Relaxed surfaces of ZnAu2Ga2 (P-3m1)

Miller indices refer to the conventional cell with roughly a = 4.3 Å, c = 5.3 Å. A slab's termination, or an adsorbate's site, needn't be the most stable one. Unless it was free, the lattice is the bulk crystal's, which may come from another functional.

A (0001) slab (4 Au, 4 Ga and 2 Zn atoms), relaxed in RPBE:
10
Lattice="4.4281 0 0 -2.214 3.8348 0 0 0 23.9307" pbc="T T F"
Ga 0 2.557 7.152
Au 2.214 1.278 7.793
Zn 0 0 9.002
Au 0 2.557 10.216
Ga 2.214 1.278 10.935
Ga 0 2.557 12.995
Au 2.214 1.278 13.715
Zn 0 0 14.928
Au 0 2.557 16.138
Ga 2.214 1.278 16.779

A (0001) slab with H added as an adsorbate (12 Au, 12 Ga, 1 H and 6 Zn atoms), relaxed in RPBE with the first 18 atoms held:
31
Lattice="0 7.6697 0 -6.6421 3.8348 0 0 0 23.9307" pbc="T T F"
Ga -4.428 2.557 5.902
Ga 0 2.557 5.902
Ga -2.214 6.391 5.902
Au -2.214 1.278 6.543
Au -4.428 5.113 6.543
Au 0 5.113 6.543
Zn 0 0 7.752
Zn -2.214 3.835 7.752
Zn -4.428 7.67 7.752
Au -4.428 2.557 8.966
Au 0 2.557 8.966
Au -2.214 6.391 8.966
Ga -2.214 1.278 9.685
Ga -4.428 5.113 9.685
Ga 0 5.113 9.685
Ga -4.428 2.557 11.745
Ga 0 2.557 11.745
Ga -2.214 6.391 11.745
Au -4.423 5.103 12.447
Au -2.219 8.938 12.447
Au 0 5.096 12.548
Zn -0.002 0.129 13.681
Zn -2.159 3.777 13.686
Zn -4.487 7.613 13.685
Au -4.371 2.53 14.78
Au -2.279 6.363 14.779
Au -0.005 2.44 15.152
Ga -0.003 5.411 15.501
Ga -4.383 5.028 15.564
Ga -2.27 8.861 15.564
H -0.006 3.831 16.277

A (0001) slab with H added as an adsorbate (12 Au, 12 Ga, 1 H and 6 Zn atoms), relaxed in RPBE with the first 18 atoms held:
31
Lattice="0 7.6697 0 -6.6421 3.8348 0 0 0 23.9307" pbc="T T F"
Ga -4.428 2.557 5.902
Ga 0 2.557 5.902
Ga -2.214 6.391 5.902
Au -2.214 1.278 6.543
Au -4.428 5.113 6.543
Au 0 5.113 6.543
Zn 0 0 7.752
Zn -2.214 3.835 7.752
Zn -4.428 7.67 7.752
Au -4.428 2.557 8.966
Au 0 2.557 8.966
Au -2.214 6.391 8.966
Ga -2.214 1.278 9.685
Ga -4.428 5.113 9.685
Ga 0 5.113 9.685
Ga -4.428 2.557 11.745
Ga 0 2.557 11.745
Ga -2.214 6.391 11.745
Au 0 5.103 12.448
Au -2.21 1.308 12.506
Au -4.432 5.143 12.506
Zn 0 0.025 13.592
Zn -2.212 3.914 13.671
Zn -4.43 7.748 13.671
Au -4.427 2.721 14.891
Au 0 2.741 14.878
Au -2.215 6.556 14.891
Ga 0 5.32 15.48
Ga -2.309 1.386 15.593
Ga -4.334 5.221 15.593
H 0 1.779 16.218

A (0001) slab (12 Au, 12 Ga and 6 Zn atoms), relaxed in RPBE with the first 18 atoms held:
30
Lattice="0 7.6697 0 -6.6421 3.8348 0 0 0 23.9307" pbc="T T F"
Ga -4.428 2.557 5.902
Ga 0 2.557 5.902
Ga -2.214 6.391 5.902
Au -2.214 1.278 6.543
Au -4.428 5.113 6.543
Au 0 5.113 6.543
Zn 0 0 7.752
Zn -2.214 3.835 7.752
Zn -4.428 7.67 7.752
Au -4.428 2.557 8.966
Au 0 2.557 8.966
Au -2.214 6.391 8.966
Ga -2.214 1.278 9.685
Ga -4.428 5.113 9.685
Ga 0 5.113 9.685
Ga -4.428 2.557 11.745
Ga 0 2.557 11.745
Ga -2.214 6.391 11.745
Au -2.214 1.278 12.458
Au -4.428 5.113 12.458
Au 0 5.113 12.462
Zn 0 0.01 13.677
Zn -2.208 3.831 13.677
Zn -4.435 7.666 13.677
Au 0 2.556 14.906
Au -2.211 6.392 14.867
Au -4.431 10.227 14.868
Ga -4.422 5.112 15.508
Ga 0 5.117 15.506
Ga -2.22 8.947 15.508
